Relaxed surfaces of WMoO6 (P21/c)

Miller indices refer to the conventional cell with roughly a = 7.3 Å, b = 16.6 Å, c = 10.4 Å, beta = 134.4°. A slab's termination, or an adsorbate's site, needn't be the most stable one. Unless it was free, the lattice is the bulk crystal's, which may come from another functional.

A (010) slab (8 Mo, 48 O and 8 W atoms), relaxed in r2SCAN+U:
64
Lattice="7.2574 0 0 0.0121 7.4375 0 0 0 32.2621" pbc="T T F"
O 2.127 0.94 7.338
O 2.133 4.637 7.337
O 0.608 2.79 8.603
O 0.62 6.507 8.579
Mo 1.153 0.918 8.701
Mo 1.161 4.637 8.701
O 2.242 0.91 10.049
O 6.621 0.926 10.029
O 2.252 4.649 10.046
O 6.628 4.671 10.032
O 4.389 1.193 11.612
O 4.396 4.317 11.617
W 6.225 0.986 11.725
W 6.218 4.694 11.724
O 2.879 6.501 11.945
O 2.29 2.78 12.039
O 5.924 6.5 11.968
O 6.504 2.783 12.054
W 2.579 0.973 12.263
W 2.617 4.701 12.257
O 0.75 0.606 12.371
O 0.763 4.904 12.372
O 3.045 0.942 13.936
O 5.765 0.938 13.943
O 3.058 4.644 13.936
O 5.774 4.633 13.945
Mo 4.838 0.927 15.405
Mo 4.845 4.645 15.406
O 4.235 6.507 15.541
O 4.23 2.788 15.553
O 1.259 2.789 15.657
O 1.264 6.515 15.66
O 6.005 0.923 16.602
O 6.011 4.649 16.605
O 3.034 0.93 16.722
O 3.04 4.65 16.71
Mo 2.424 2.793 16.856
Mo 2.431 6.511 16.857
O 1.495 2.804 18.317
O 4.211 2.793 18.327
O 1.504 6.499 18.319
O 4.225 6.495 18.327
O 6.507 2.533 19.89
O 6.52 6.831 19.891
W 4.652 2.736 20.005
W 4.691 6.465 19.999
O 0.765 4.654 20.208
O 4.979 4.657 20.223
O 1.345 0.937 20.294
O 4.391 0.936 20.318
W 1.052 2.744 20.538
W 1.045 6.452 20.538
O 2.873 3.12 20.645
O 2.881 6.244 20.65
O 0.642 2.767 22.23
O 5.018 2.788 22.216
O 0.648 6.512 22.233
O 5.028 6.527 22.214
Mo 6.109 2.8 23.561
Mo 6.116 6.519 23.561
O 6.65 0.93 23.683
O 6.662 4.648 23.659
O 5.136 2.801 24.925
O 5.142 6.497 24.924

A (001) slab (16 Mo, 96 O and 16 W atoms), relaxed in r2SCAN+U:
128
Lattice="7.2574 0 0 0 16.5591 0 0 0 28.2275" pbc="T T F"
O 6.038 8.63 6.176
O 2.404 16.221 6.177
O 0.707 10.683 6.902
O 4.324 14.163 6.894
O 6.621 12.896 7.14
O 2.993 11.956 7.205
O 2.587 4.071 7.281
O 6.395 4.17 7.279
Mo 6.942 9.247 7.433
Mo 3.306 15.598 7.432
O 4.551 0.349 7.593
O 0.925 7.934 7.59
O 5.39 10.685 7.642
W 4.786 12.359 7.637
W 1.141 12.495 7.637
O 1.752 14.167 7.644
W 2.727 3.839 8.956
W 6.378 4.437 8.954
O 3.224 2.115 9.12
O 6.864 6.165 9.121
O 4.491 4.537 9.181
O 6.685 8.978 9.346
O 0.995 12.159 9.314
O 4.724 12.719 9.314
O 3.056 15.863 9.349
O 5.903 2.258 9.396
O 0.862 3.751 9.352
O 2.284 6.028 9.4
Mo 4.905 0.855 9.474
Mo 1.282 7.428 9.472
O 2.386 8.697 9.634
O 6.014 16.149 9.64
O 2.936 12.005 11.117
O 1.282 0.41 11.206
O 2.719 4.002 11.172
O 6.167 4.311 11.169
O 4.915 7.874 11.207
Mo 6.109 9.035 11.234
O 5.202 10.535 11.198
O 6.563 12.836 11.245
O 1.567 14.309 11.2
Mo 2.476 15.807 11.236
O 4.152 0.641 11.29
O 0.529 7.643 11.287
O 0.619 10.504 11.413
O 4.238 14.337 11.419
W 1.086 12.178 11.506
W 4.694 12.659 11.508
W 2.603 3.862 12.904
W 6.212 4.424 12.906
O 5.725 2.234 13.079
O 0.732 3.723 13.062
O 2.103 6.05 13.076
O 2.315 8.707 13.11
O 5.938 16.136 13.114
Mo 4.778 0.782 13.179
O 3.046 2.191 13.195
O 4.358 4.562 13.232
O 6.681 6.089 13.189
Mo 1.155 7.501 13.177
O 6.625 8.872 13.152
O 4.673 12.335 13.222
O 1.202 12.469 13.221
O 2.99 15.97 13.155
O 6.219 4.056 15.006
O 2.432 4.19 15.006
Mo 6.114 9.062 15.049
O 0.589 10.471 15.033
O 6.534 12.841 14.996
O 4.211 14.368 15.038
O 1.32 0.427 15.117
O 4.268 0.593 15.075
O 0.644 7.691 15.072
O 4.954 7.856 15.113
O 5.167 10.513 15.149
Mo 2.48 15.78 15.05
O 2.903 12.003 15.166
O 1.532 14.33 15.152
W 1.032 12.142 15.323
W 4.68 12.704 15.322
W 2.548 3.899 16.722
W 6.198 4.379 16.72
O 3.016 2.224 16.815
O 6.654 6.057 16.809
O 6.74 8.92 16.938
O 3.106 15.923 16.94
Mo 4.783 0.756 16.993
O 5.69 2.255 17.029
O 4.329 4.556 16.982
O 2.068 6.029 17.027
Mo 1.159 7.527 16.992
O 2.352 8.69 17.021
O 5.977 16.154 17.02
O 0.699 3.725 17.11
O 0.915 12.282 17.056
O 4.725 12.591 17.059
O 1.249 0.417 18.594
O 4.878 7.87 18.588
Mo 5.987 9.134 18.754
O 4.989 10.537 18.831
O 1.351 14.307 18.827
Mo 2.353 15.707 18.756
O 4.208 0.699 18.882
O 2.639 3.879 18.913
O 6.168 4.44 18.913
O 0.579 7.583 18.879
O 2.773 12.03 18.875
O 6.401 12.816 19.046
O 0.41 10.394 19.108
O 4.028 14.445 19.107
W 0.908 12.119 19.271
W 4.514 12.716 19.273
O 5.502 2.406 20.585
W 6.106 4.079 20.59
W 2.494 4.216 20.59
O 1.883 5.888 20.583
O 6.341 8.629 20.634
O 2.71 16.213 20.638
Mo 3.95 0.968 20.795
Mo 0.329 7.318 20.796
O 1.048 12.35 20.946
O 4.497 12.449 20.948
O 0.642 3.677 21.023
O 4.271 4.616 21.087
O 2.928 2.403 21.325
O 6.568 5.884 21.333
O 4.854 0.35 22.051
O 1.231 7.942 22.051

A (001) slab (24 Mo, 144 O and 24 W atoms), relaxed in r2SCAN+U:
192
Lattice="7.2574 0 0 0 16.5591 0 0 0 35.6651" pbc="T T F"
O 6.045 8.621 6.127
O 2.397 16.229 6.129
O 0.716 10.68 6.87
O 4.317 14.167 6.859
O 6.618 12.898 7.053
O 2.989 11.962 7.208
O 2.523 4.09 7.343
O 6.522 4.104 7.339
Mo 6.948 9.236 7.385
Mo 3.3 15.609 7.385
O 4.54 0.365 7.545
O 0.926 7.918 7.541
O 5.387 10.688 7.56
W 4.793 12.361 7.587
W 1.124 12.502 7.588
O 1.737 14.169 7.575
W 2.755 3.847 9.007
W 6.426 4.425 9.003
O 3.249 2.116 9.127
O 4.532 4.532 9.123
O 6.899 6.164 9.126
O 6.662 8.985 9.285
O 0.931 12.2 9.272
O 4.804 12.711 9.272
O 3.028 15.855 9.291
Mo 4.916 0.849 9.428
O 5.943 2.227 9.389
O 2.335 6.061 9.398
Mo 1.301 7.434 9.425
O 0.903 3.768 9.487
O 2.371 8.737 9.572
O 5.992 16.111 9.577
O 2.941 12 10.989
O 5.205 10.541 11.144
O 1.561 14.298 11.147
O 1.263 0.403 11.157
O 4.151 0.613 11.237
O 2.861 4.064 11.191
O 6.091 4.276 11.182
O 0.533 7.669 11.233
O 4.9 7.877 11.154
Mo 6.101 9.03 11.181
Mo 2.46 15.807 11.185
O 0.628 10.509 11.335
O 6.568 12.831 11.291
O 4.238 14.325 11.342
W 1.106 12.174 11.433
W 4.689 12.651 11.436
O 0.772 3.733 12.918
W 2.643 3.851 12.92
W 6.237 4.425 12.925
O 2.136 6.084 13.047
Mo 4.787 0.761 13.114
O 3.062 2.162 13.141
O 5.755 2.191 13.057
O 6.7 6.104 13.127
Mo 1.165 7.512 13.112
O 2.304 8.743 13.065
O 6.611 8.893 13.09
O 2.973 15.94 13.094
O 5.925 16.089 13.065
O 4.575 12.327 13.161
O 1.32 12.424 13.161
O 4.398 4.531 13.331
O 6.557 12.839 14.789
O 1.257 0.432 15.018
O 4.223 0.548 14.993
O 2.346 4.144 14.96
O 6.412 4.051 14.96
O 0.6 7.723 14.99
O 4.894 7.842 15.013
Mo 6.085 9.011 14.989
O 0.603 10.498 15.037
O 5.18 10.494 15.038
O 1.548 14.34 15.046
O 4.232 14.334 15.041
Mo 2.451 15.825 14.993
O 2.925 11.999 15.197
W 1.051 12.17 15.2
W 4.72 12.674 15.196
W 2.58 3.878 16.702
W 6.246 4.396 16.697
O 4.371 4.554 16.677
O 3.048 2.203 16.796
O 6.689 6.078 16.801
Mo 4.809 0.727 16.892
O 5.733 2.192 16.867
O 2.112 6.09 16.876
Mo 1.187 7.554 16.889
O 2.36 8.745 16.884
O 6.673 8.871 16.89
O 0.879 12.455 16.946
O 4.947 12.468 16.946
O 3.039 15.971 16.893
O 5.983 16.096 16.889
O 0.74 3.733 17.117
O 2.907 12.013 18.548
O 2.768 4.175 18.719
O 5.958 4.189 18.719
O 1.287 0.466 18.781
O 4.231 0.592 18.775
O 0.608 7.691 18.772
O 4.921 7.816 18.776
Mo 6.095 9.007 18.773
O 5.172 10.471 18.798
O 1.534 14.369 18.789
Mo 2.46 15.833 18.776
O 0.599 10.482 18.869
O 4.216 14.358 18.864
W 1.067 12.157 18.963
W 4.658 12.676 18.968
O 6.533 12.833 18.988
O 0.722 3.719 20.468
W 2.595 3.89 20.465
W 6.184 4.395 20.469
O 3.043 2.219 20.628
O 5.725 2.215 20.627
O 2.099 6.06 20.619
O 6.672 6.055 20.624
O 2.389 8.712 20.648
Mo 4.819 0.731 20.676
Mo 1.196 7.545 20.672
O 6.682 8.827 20.672
O 4.492 12.331 20.705
O 1.301 12.423 20.705
O 3.047 16.003 20.675
O 6.01 16.121 20.652
O 4.347 4.56 20.876
O 6.506 12.811 22.334
O 6.329 4.047 22.504
O 2.327 4.144 22.504
O 0.585 10.442 22.524
O 4.204 14.384 22.539
O 1.343 0.464 22.6
O 4.293 0.614 22.575
O 0.673 7.66 22.571
O 4.979 7.81 22.6
Mo 6.118 9.04 22.551
O 5.149 10.471 22.608
O 1.511 14.363 22.619
Mo 2.481 15.791 22.553
O 2.874 12.012 22.747
W 1.004 12.13 22.745
W 4.667 12.705 22.741
W 2.541 3.895 24.232
W 6.215 4.371 24.229
O 3.019 2.229 24.33
O 6.666 6.046 24.323
O 4.336 4.552 24.374
O 6.754 8.893 24.428
O 3.114 15.948 24.432
Mo 4.804 0.751 24.484
O 5.7 2.261 24.521
O 2.086 6.019 24.519
Mo 1.186 7.528 24.48
O 2.384 8.683 24.508
O 0.786 12.343 24.475
O 4.813 12.555 24.483
O 6.004 16.157 24.511
O 0.706 3.721 24.677
O 1.276 0.458 26.093
O 4.912 7.831 26.088
Mo 5.988 9.128 26.237
O 2.744 12.048 26.179
Mo 2.346 15.714 26.24
O 4.961 10.506 26.276
O 1.312 14.34 26.267
O 4.242 0.705 26.38
O 2.715 3.92 26.393
O 6.1 4.431 26.393
O 0.619 7.576 26.374
O 0.398 10.395 26.538
O 6.373 12.812 26.542
O 4.005 14.444 26.539
W 0.892 12.127 26.658
W 4.478 12.704 26.662
O 5.517 2.409 28.105
W 6.111 4.081 28.078
W 2.522 4.223 28.077
O 1.91 5.89 28.09
O 6.364 8.644 28.12
O 2.721 16.198 28.124
Mo 3.956 0.957 28.28
Mo 0.347 7.33 28.28
O 1.124 12.369 28.323
O 4.383 12.383 28.326
O 0.657 3.683 28.457
O 4.286 4.618 28.612
O 2.931 2.4 28.795
O 6.587 5.887 28.807
O 4.859 0.342 29.538
O 1.25 7.95 29.536

A (31-3) slab (40 Mo, 240 O and 40 W atoms), relaxed in r2SCAN+U with the first 120 atoms held:
320
Lattice="7.4375 0 0 -0.0118 50.2045 0 0 0 26.7725" pbc="T T F"
Mo 2.796 16.744 11.094
Mo 6.514 16.745 11.094
O 0.943 3.535 11.189
O 0.636 28.971 11.203
O 4.886 28.974 11.205
O 0.946 13.761 11.308
O 4.655 13.762 11.312
W 2.753 3.164 11.366
W 6.481 3.159 11.382
O 0.93 40.481 11.515
O 4.648 40.473 11.514
O 6.498 45.23 11.483
O 0.931 47.214 11.593
O 4.634 47.215 11.593
O 4.664 3.362 11.695
O 0.935 16.523 11.683
O 4.655 16.515 11.681
W 0.972 44.946 11.741
W 4.681 44.946 11.725
O 0.931 43.225 11.949
O 4.659 43.227 11.946
O 2.782 45.251 12.018
O 3.088 20.473 12.1
O 6.277 20.476 12.099
O 0.933 23.757 12.082
O 4.646 23.759 12.083
O 2.793 5.295 12.158
O 6.528 5.295 12.157
O 0.921 26.426 12.223
O 4.656 26.426 12.223
O 2.791 32.113 12.16
O 6.516 32.115 12.159
O 0.921 49.811 12.221
O 4.646 49.812 12.221
O 2.803 7.962 12.298
O 6.516 7.964 12.299
O 1.173 11.245 12.282
O 4.361 11.248 12.281
O 4.656 36.674 12.363
O 2.779 38.699 12.435
O 6.507 38.7 12.432
W 6.466 36.979 12.639
O 2.795 15.206 12.699
O 6.514 15.198 12.698
O 2.785 28.359 12.686
W 2.756 36.98 12.656
O 2.804 34.711 12.788
O 6.506 34.711 12.788
O 0.939 36.696 12.897
O 6.508 41.445 12.865
O 2.79 41.452 12.866
W 0.969 28.562 12.998
W 4.696 28.557 13.014
O 2.794 17.96 13.069
O 6.503 17.96 13.072
O 2.564 2.747 13.176
O 6.813 2.75 13.178
O 6.506 28.186 13.192
Mo 2.802 6.61 13.281
Mo 6.521 6.61 13.281
Mo 0.935 14.976 13.287
Mo 4.653 14.977 13.287
Mo 2.796 33.129 13.488
Mo 6.514 33.13 13.488
Mo 0.929 41.496 13.494
Mo 4.648 41.497 13.494
O 0.943 19.92 13.583
O 0.636 45.356 13.597
O 4.886 45.359 13.598
O 0.946 30.147 13.702
O 4.655 30.147 13.706
W 2.753 19.549 13.76
W 6.481 19.544 13.776
O 0.942 6.662 13.909
O 4.66 6.654 13.908
O 6.51 11.41 13.877
O 0.943 13.395 13.987
O 4.646 13.395 13.987
W 0.984 11.127 14.135
W 4.693 11.127 14.118
O 4.664 19.747 14.088
O 0.935 32.908 14.076
O 4.655 32.901 14.075
O 0.942 9.406 14.343
O 4.671 9.407 14.339
O 2.793 11.432 14.411
O 3.088 36.858 14.493
O 6.277 36.861 14.493
O 0.933 40.142 14.476
O 4.646 40.144 14.476
O 0.933 15.991 14.615
O 4.658 15.993 14.615
O 2.793 21.68 14.551
O 6.528 21.68 14.551
O 0.921 42.811 14.617
O 4.656 42.812 14.617
O 2.791 48.498 14.553
O 6.516 48.5 14.553
O 2.803 24.347 14.692
O 6.516 24.349 14.692
O 1.173 27.63 14.676
O 4.361 27.634 14.675
O 4.668 2.855 14.757
O 2.791 4.88 14.829
O 6.519 4.881 14.825
W 2.768 3.16 15.05
W 6.478 3.16 15.033
O 2.795 31.591 15.093
O 6.514 31.583 15.092
O 2.785 44.745 15.08
O 2.815 0.891 15.181
O 6.518 0.892 15.182
O 0.951 2.877 15.291
O 2.801 7.633 15.26
O 6.519 7.625 15.259
W 0.969 44.947 15.392
W 4.696 44.942 15.408
O 2.794 34.345 15.463
O 6.503 34.345 15.466
O 6.506 44.571 15.585
O 0.564 29.978 4.53
O 3.676 31.307 5.151
O 2.925 30.212 5.741
O 1.202 32.254 5.956
Mo 0.752 30.634 6.064
O 6.297 30.893 6.529
O 0.652 46.031 6.668
O 4.874 46.041 6.667
Mo 4.506 30.818 6.785
O 2.795 4.763 6.911
O 6.548 4.76 6.916
O 0.987 9.061 7.04
O 4.574 9.057 7.047
O 2.775 22.916 7.218
O 2.752 49.23 7.333
O 6.523 49.251 7.299
O 6.499 10.948 7.416
O 6.549 22.824 7.368
O 2.783 11.067 7.475
O 6.497 25.48 7.475
O 2.705 1.648 7.582
O 6.619 1.646 7.599
O 2.817 25.528 7.595
O 4.368 29.163 7.613
O 1.101 29.589 7.678
Mo 0.931 10.549 7.818
Mo 4.639 10.547 7.82
O 2.839 36.278 7.863
O 6.494 36.274 7.864
O 4.085 31.935 7.958
O 4.669 3.144 8.075
W 2.826 3.579 8.105
W 6.521 3.578 8.113
O 2.764 45.987 8.297
W 4.653 46.163 8.349
O 0.952 3.329 8.357
O 2.774 20.157 8.425
Mo 2.8 24.064 8.433
Mo 6.515 24.108 8.447
W 0.869 46.151 8.351
Mo 6.522 0.121 8.55
Mo 2.785 0.136 8.555
O 0.782 12.616 8.731
O 4.781 12.617 8.733
O 5.511 20.149 8.809
O 6.479 45.782 8.774
O 0.854 47.844 8.927
O 4.686 47.86 8.923
O 0.947 37.84 8.993
O 4.653 0.204 9.105
O 0.937 0.164 9.198
O 0.935 24.181 9.153
O 4.664 24.159 9.15
O 0.88 27.033 9.196
O 6.432 29.066 9.156
W 2.785 37.33 9.183
W 6.552 37.33 9.181
W 0.856 28.721 9.347
O 4.668 37.673 9.285
O 4.627 26.883 9.4
W 4.585 28.579 9.42
O 0.928 10.144 9.51
O 4.643 10.146 9.514
O 2.761 28.998 9.645
O 2.825 39.376 9.606
O 6.495 39.377 9.604
O 3.019 4.316 9.78
O 6.317 4.314 9.785
O 2.802 15.73 9.766
O 6.503 15.735 9.765
O 1.135 44.928 9.923
O 4.393 44.937 9.92
O 4.724 20.007 10.047
O 2.857 22.357 9.955
W 2.784 20.605 10.07
O 6.517 22.39 10.111
O 2.792 41.977 10.052
O 6.502 41.978 10.054
O 0.897 20.333 10.253
W 6.574 20.68 10.328
O 2.787 49.093 10.302
O 6.493 49.126 10.325
O 2.784 11.947 10.396
O 2.737 18.32 10.406
O 6.61 18.323 10.408
O 2.82 1.681 10.471
O 6.487 1.681 10.483
W 0.917 12.246 10.452
W 4.663 12.246 10.455
O 2.786 25.182 10.538
O 6.515 25.177 10.51
O 6.504 11.802 10.739
O 2.585 36.383 10.679
O 6.754 36.385 10.679
Mo 2.792 40.563 10.916
Mo 6.506 40.562 10.916
Mo 0.921 48.785 10.877
Mo 4.641 48.78 10.879
Mo 0.935 25.093 11.097
Mo 4.645 25.095 11.095
O 6.769 19.183 15.55
O 2.597 19.175 15.582
Mo 0.937 31.425 15.615
Mo 4.652 31.428 15.616
Mo 2.804 22.958 15.657
Mo 6.522 22.958 15.659
Mo 0.942 7.659 15.849
Mo 4.658 7.66 15.848
Mo 2.774 49.505 15.875
Mo 6.505 49.5 15.874
O 0.946 36.301 16.017
O 0.712 11.66 16.142
O 4.849 11.662 16.142
O 6.497 27.6 16.226
O 4.637 46.469 16.247
O 0.945 23.089 16.333
O 4.663 23.139 16.307
O 0.956 29.802 16.284
O 4.628 29.804 16.276
W 2.786 35.885 16.302
W 6.532 35.885 16.306
O 0.952 46.434 16.314
O 4.665 36.147 16.378
O 0.919 49.381 16.466
O 4.627 49.36 16.489
W 0.909 27.855 16.682
W 4.684 27.86 16.688
O 0.942 6.247 16.751
O 4.665 6.25 16.75
O 2.784 27.759 16.838
O 2.997 3.125 16.949
O 6.279 3.22 16.993
O 0.943 32.384 16.975
O 4.648 32.383 16.979
O 1.125 43.771 16.975
O 4.426 43.899 17.041
O 0.939 8.869 17.112
O 4.642 8.871 17.111
O 4.694 19.383 17.142
O 2.887 21.449 17.247
O 6.478 21.45 17.233
O 0.934 25.927 17.184
O 4.652 25.942 17.242
O 2.81 37.972 17.212
O 6.519 37.973 17.215
O 0.97 19.535 17.52
W 2.872 19.675 17.455
W 6.554 19.677 17.483
O 6.53 48.17 17.545
O 2.718 48.141 17.601
W 0.891 10.953 17.747
W 4.673 10.953 17.745
O 2.778 17.359 17.69
O 6.579 17.421 17.672
O 2.798 24.003 17.695
O 6.521 24.005 17.692
O 6.408 0.667 17.891
O 2.783 10.528 17.863
O 2.713 0.615 18.029
Mo 0.941 24.378 17.985
Mo 4.659 24.369 17.991
O 2.661 35.523 18.027
O 6.678 35.524 18.031
O 6.503 10.395 18.065
Mo 0.898 48.033 18.231
O 0.563 28.334 18.288
O 4.986 28.368 18.292
Mo 4.635 48.203 18.27
O 6.527 44.84 18.402
W 6.342 2.269 18.489
W 2.568 2.215 18.57
W 0.929 44.549 18.626
O 2.724 45.094 18.629
W 4.618 44.75 18.702
O 0.904 12.237 18.838
O 4.664 12.237 18.838
Mo 2.812 37.606 18.916
Mo 6.518 37.604 18.918
O 0.689 2.627 19.09
O 4.644 2.555 19.072
O 2.963 19.401 19.228
O 6.4 19.441 19.24
O 0.798 46.554 19.187
O 4.747 46.563 19.217
O 4.669 37.084 19.271
O 0.951 37.215 19.331
Mo 2.8 17.215 19.416
Mo 6.544 17.199 19.4
O 0.863 49.216 19.42
O 4.641 49.277 19.532
O 6.62 15.532 19.614
O 0.939 24.533 19.646
O 2.748 15.561 19.727
O 4.662 24.474 19.657
O 2.884 39.107 19.66
O 6.457 39.105 19.665
O 0.943 43.36 19.818
O 4.694 17.435 19.914
O 0.946 17.588 19.932
O 4.623 43.687 20.01

A (11-1) slab (16 Mo, 96 O and 16 W atoms), relaxed in r2SCAN+U with the first 51 atoms held:
128
Lattice="7.4375 0 0 -0.0118 18.0796 0 0 0 28.0372" pbc="T T F"
O 2.54 6.63 11.812
O 6.79 6.632 11.815
W 0.945 16.404 11.83
W 4.673 16.395 11.844
O 6.483 15.99 11.917
O 2.78 1.971 11.961
O 6.504 1.973 11.962
O 2.78 11.891 12.347
O 6.493 11.893 12.348
Mo 2.778 10.327 12.936
Mo 6.497 10.327 12.936
O 0.922 17.746 12.928
O 4.632 17.745 12.931
O 1.149 15.061 13.201
O 4.337 15.065 13.201
O 2.792 4.309 13.255
O 6.495 4.31 13.255
O 4.644 6.315 13.366
Mo 2.784 2.599 13.511
Mo 6.503 2.6 13.511
O 0.918 10.21 13.556
O 4.636 10.203 13.553
W 2.744 6.532 13.729
W 6.454 6.536 13.712
O 0.927 6.195 13.886
O 0.923 2.23 14.02
O 4.643 2.223 14.017
O 2.767 8.249 13.971
O 6.495 8.251 13.968
O 6.502 0.683 14.649
O 2.783 0.69 14.652
O 0.919 12.742 14.701
O 4.647 12.744 14.698
O 6.487 14.798 14.783
W 4.67 14.461 14.94
W 0.96 14.457 14.956
O 2.778 10.789 15.116
O 6.496 10.782 15.113
Mo 0.923 0.313 15.157
Mo 4.642 0.314 15.158
O 2.77 14.677 15.303
O 0.919 16.683 15.414
O 4.622 16.683 15.414
O 3.077 5.928 15.468
O 6.265 5.932 15.468
O 2.782 3.248 15.737
O 6.492 3.247 15.741
Mo 0.917 10.665 15.733
Mo 4.636 10.666 15.733
O 0.921 9.1 16.321
O 4.634 9.101 16.322
O 4.748 3.313 5.224
O 1.198 0.449 6.621
Mo 5.07 3.162 6.865
O 2.012 3.553 6.976
O 6.899 3.069 7.138
O 4.621 16.712 7.221
O 4.4 1.539 7.616
O 4.511 4.547 7.663
O 0.878 16.121 7.787
O 0.804 12.947 8.174
W 0.977 17.939 8.192
Mo 0.968 3.419 8.282
O 6.539 0.157 8.384
W 4.657 17.931 8.388
O 2.998 14.54 8.521
O 6.276 14.665 8.611
O 3.248 7.17 8.801
O 6.077 7.335 8.82
Mo 1.121 14.481 8.76
O 2.778 17.908 8.782
O 1.08 1.811 9.003
O 7.029 4.549 9.198
O 4.827 12.329 9.165
Mo 4.73 14.003 9.166
O 2.221 4.415 9.447
W 6.645 6.194 9.935
O 0.978 6.61 9.871
W 2.942 6.034 10.011
O 4.866 17.238 10.178
O 0.692 17.269 10.293
O 4.696 5.614 10.446
O 0.957 14.552 10.505
O 4.597 14.532 10.841
O 2.764 9.394 11.54
O 6.515 9.396 11.539
O 2.797 16.314 11.586
O 0.97 0.996 16.699
O 4.659 0.957 16.717
W 2.822 4.642 16.758
W 6.506 4.647 16.754
O 0.946 4.912 16.864
O 0.346 14.279 16.864
O 4.566 11.612 17.139
O 4.911 14.35 17.064
O 4.665 4.615 17.202
O 1.037 11.727 17.254
O 6.98 17.024 17.642
O 2.88 16.921 17.891
O 6.775 3.284 18.349
W 1.081 13.386 18.267
O 2.602 3.316 18.393
O 6.547 5.926 18.508
O 2.786 5.953 18.5
O 2.854 13.332 18.629
W 4.586 14.063 18.809
O 1.134 15.314 19.064
Mo 7.008 16.675 19.271
O 4.679 2.108 19.398
O 5.222 12.653 19.462
Mo 2.588 16.673 19.529
O 0.164 12.915 19.607
O 5.925 15.267 19.563
O 0.972 1.664 19.694
W 2.806 2.124 19.73
W 6.529 2.099 19.664
O 6.232 0.175 19.898
Mo 2.809 5.324 20.149
O 3.6 15.285 20.092
O 3.189 0.258 20.163
O 4.668 4.867 20.218
Mo 6.533 5.303 20.162
O 0.955 4.873 20.284
O 0.995 17.222 20.398
O 6.526 3.184 21.04
O 2.826 3.222 21.087
O 2.831 6.66 21.143
O 6.511 6.637 21.156
